Relaxed surfaces of Sc2BiPdB3C3 (R3)

Miller indices refer to the conventional cell with roughly a = 4.7 Å, c = 22.2 Å. A slab's termination, or an adsorbate's site, needn't be the most stable one. Unless it was free, the lattice is the bulk crystal's, which may come from another functional.

A (0001) slab (6 B, 2 Bi, 6 C, 2 Pd and 4 Sc atoms), relaxed in r2SCAN with the first 10 atoms held:
20
Lattice="4.6788 0 0 -2.3394 4.0519 0 0 0 27.8644" pbc="T T F"
C 1.573 0.025 11.182
C 3.871 1.35 11.182
B 0.741 1.351 11.17
B -1.54 2.735 11.17
C 1.575 2.677 11.182
B 0.799 4.018 11.17
Sc 2.339 1.351 13.033
Bi 0 2.701 14.831
Pd 2.339 1.351 15.682
Sc 0 0 16.645
Bi 0 0 7.457
Pd 0 2.701 7.868
Sc 2.339 1.351 9.232
B 0.801 1.39 18.544
B -1.536 2.663 18.544
B 0.735 4.051 18.544
C -0.765 1.327 18.572
C 1.573 2.726 18.572
C -0.808 4.051 18.572
Sc 0 0 20.282

A (01-18) slab (30 B, 10 Bi, 30 C, 10 Pd and 20 Sc atoms), relaxed in r2SCAN with the first 40 atoms held:
100
Lattice="4.6788 0 0 0 26.1711 0 0 0 26.37" pbc="T T F"
Sc 2.339 7.317 11.228
Sc 2.339 20.403 11.228
B 0.799 10.595 11.297
C 3.912 10.65 11.274
B 0.799 23.681 11.297
C 3.912 23.736 11.274
Pd 2.339 4.543 11.956
B 3.139 9.536 12.021
Pd 2.339 17.629 11.956
B 3.139 22.621 12.021
C 1.575 9.495 12.063
Sc 0 12.789 12.055
C 1.575 22.58 12.063
Sc 0 25.875 12.055
Bi 2.339 1.833 12.778
B 0.741 8.393 12.802
C 3.871 8.398 12.812
Bi 2.339 14.919 12.778
B 0.741 21.478 12.802
C 3.871 21.484 12.812
Sc 0 3.971 13.513
Sc 0 17.057 13.513
B 3.139 7.25 13.583
C 1.573 7.305 13.559
B 3.139 20.335 13.583
C 1.573 20.39 13.559
Pd 0 1.198 14.242
Pd 0 14.283 14.242
C 3.914 6.149 14.349
B 0.799 6.19 14.307
Sc 2.339 9.444 14.34
C 3.914 19.234 14.349
B 0.799 19.276 14.307
Sc 2.339 22.529 14.34
B 3.08 5.047 15.088
C 1.531 5.053 15.098
Bi 0 11.573 15.063
C 1.531 18.138 15.098
B 3.08 18.132 15.088
Bi 0 24.658 15.063
B 2.964 2.827 7.607
C 1.7 3.446 7.884
C 3.989 1.935 8.105
Bi 2.293 8.51 8.126
B 0.841 2.052 8.229
Bi 2.379 21.731 8.301
Sc 2.015 5.516 8.411
B 0.376 14.735 8.64
C 3.801 15.365 8.706
B 3.169 0.727 8.765
C 1.618 0.895 8.938
C 1.554 13.978 9.033
Sc 0.044 23.605 9.033
Sc 4.645 10.38 9.089
B 3.111 13.968 9.06
Pd 4.624 7.388 9.244
Pd 0.039 20.807 9.287
C 3.933 25.84 9.619
C 3.886 12.733 9.654
B 0.767 12.774 9.666
Sc 2.121 16.153 9.711
B 0.824 25.947 9.66
Sc 2.55 2.712 9.959
Bi 4.617 4.97 10.494
C 1.522 11.681 10.468
B 3.067 11.695 10.454
Bi 4.678 18.333 10.501
C 1.538 24.812 10.497
B 3.088 24.8 10.454
Sc 2.339 13.738 15.672
Sc 2.332 0.658 15.82
B 0.805 3.962 15.927
C 3.929 3.996 15.902
B 0.808 16.995 15.907
C 3.92 17.091 15.947
Sc 4.639 6.347 16.522
Sc 4.655 19.282 16.54
Pd 2.266 24.054 16.532
B 3.164 2.851 16.606
Pd 2.291 11.124 16.611
C 1.591 15.855 16.63
C 1.612 2.838 16.681
B 3.127 15.982 16.696
Pd 4.62 9.593 17.027
C 3.91 1.694 17.445
B 0.778 1.762 17.439
Bi 2.294 8.19 17.374
B 0.821 14.79 17.419
Bi 2.224 21.342 17.429
C 3.953 14.78 17.462
Sc 4.481 12.423 17.859
Sc 4.457 23.542 17.968
C 1.607 13.46 18.051
B 2.806 14.204 18.106
B 3.211 0.443 18.195
C 1.66 0.64 18.224
Pd 4.56 20.965 18.697
B 0.57 25.979 18.724
Sc 2.463 2.693 18.817
C 3.974 25.403 18.865

A (10-17) slab (15 B, 5 Bi, 15 C, 5 Pd and 10 Sc atoms), relaxed in r2SCAN with the first 16 atoms held:
50
Lattice="4.6788 0 0 -2.3394 11.9945 0 0 0 26.5608" pbc="T T F"
C 1.531 7.664 11.622
B 3.08 7.656 11.63
C -0.767 8.708 12.437
B 0.799 8.747 12.482
Sc 0 0.002 12.655
Bi 0 3.237 12.9
Pd 2.339 4.825 13.061
Sc 0 6.482 13.133
B -1.54 9.758 13.272
C 1.575 9.811 13.298
B 0.741 10.85 14.124
C -0.808 10.858 14.115
C 1.573 11.902 14.93
B -1.54 11.941 14.976
Sc 2.339 3.195 15.149
Bi 2.339 6.431 15.394
Bi 2.052 8.829 7.681
Sc 2.419 5.853 7.822
C 3.967 2.025 7.964
B 0.594 2.594 8.009
C 1.665 3.562 8.201
Pd -0.347 10.46 8.151
B 3.198 3.378 8.28
Sc 1.944 11.908 8.307
C -0.765 4.6 9.002
B 0.779 4.616 9.043
C 1.609 5.565 9.93
B 3.177 5.575 9.997
Sc -0.011 8.797 10.143
Pd -0.181 1.669 10.425
Bi -0.199 11.98 10.49
Sc 2.257 3.291 10.577
C -0.745 6.613 10.826
B 0.813 6.581 10.79
B 3.149 0.969 15.725
Sc 2.333 9.684 15.68
C 1.577 1.015 15.775
Pd 0.01 7.948 15.802
C 3.867 2.008 16.642
B 0.733 2.016 16.665
C 1.555 2.994 17.549
B 3.119 3.039 17.539
Sc 2.309 0.621 17.899
Sc -0.207 6.406 17.941
Pd 2.324 10.86 18.096
Bi -0.021 9.511 18.178
C -0.768 4.149 18.331
B 0.787 4.156 18.289
B 2.73 4.847 18.814
C 1.491 5.511 18.802

A (01-15) slab (24 B, 8 Bi, 24 C, 8 Pd and 16 Sc atoms), relaxed in r2SCAN with the first 34 atoms held:
80
Lattice="4.6788 0 0 0 20.0087 0 0 0 26.9137" pbc="T T F"
C 1.573 2.275 11.425
C 3.912 12.279 11.425
B 3.139 2.227 11.461
B 0.799 12.231 11.461
Sc 2.339 4.536 11.697
Sc 0 14.54 11.697
Bi 0 6.774 11.914
Bi 2.339 16.778 11.914
Sc 2.339 9.024 12.142
Sc 0 19.028 12.142
B 0.799 1.361 12.407
B 3.139 11.365 12.407
C 3.914 1.33 12.458
C 1.575 11.335 12.458
C 1.531 0.434 13.437
B 3.08 0.426 13.429
B 0.741 10.43 13.429
C 3.871 10.438 13.437
Pd 2.339 6.49 13.485
Pd 0 16.494 13.485
C 1.573 9.544 14.415
C 3.912 19.549 14.415
B 3.139 9.496 14.45
B 0.799 19.5 14.45
Sc 0 1.801 14.686
Sc 2.339 11.805 14.686
Bi 2.339 4.039 14.904
Bi 0 14.043 14.904
Sc 0 6.288 15.131
Sc 2.339 16.293 15.131
B 0.799 8.63 15.397
C 3.914 8.599 15.447
C 1.575 18.604 15.447
B 3.139 18.634 15.397
C 1.473 6.236 7.751
B 2.721 5.603 7.866
Pd 2.465 12.355 8.26
C 3.904 4.989 8.446
B 0.783 4.99 8.477
Sc 4.457 7.247 8.475
C 1.543 15.22 8.451
Bi 2.361 9.567 8.713
B 2.849 14.711 8.692
Bi 4.574 19.459 8.843
Sc 1.97 17.235 8.884
Sc 2.309 1.654 9.276
Sc 0.064 11.569 9.276
C 1.554 3.955 9.376
B 3.118 4.006 9.38
C 3.935 14.043 9.403
B 0.806 14.134 9.351
Pd 0.018 9.073 10.337
B 0.73 3.119 10.4
C 3.866 3.106 10.405
B 3.073 13.115 10.419
C 1.522 13.202 10.447
Pd 2.272 19.234 10.523
B 0.742 17.767 16.447
Pd 4.634 3.818 16.533
B 3.085 7.736 16.456
C 1.539 7.753 16.456
Pd 2.287 13.785 16.456
C 3.866 17.725 16.46
B 0.801 6.839 17.463
C 3.921 6.901 17.469
B 3.152 16.767 17.502
C 1.603 16.936 17.501
Sc 4.654 9.196 17.569
Sc 2.375 19.298 17.561
Bi 0.023 1.167 17.824
Bi 2.244 11.377 17.972
Sc 4.481 13.66 18.017
Sc 2.29 3.361 18.055
B 0.506 16.218 18.15
C 1.626 5.788 18.326
B 3.151 5.793 18.261
C 3.908 15.656 18.372
C 3.871 4.494 18.848
B 0.488 5.044 18.798
Pd 4.581 11.307 19.299
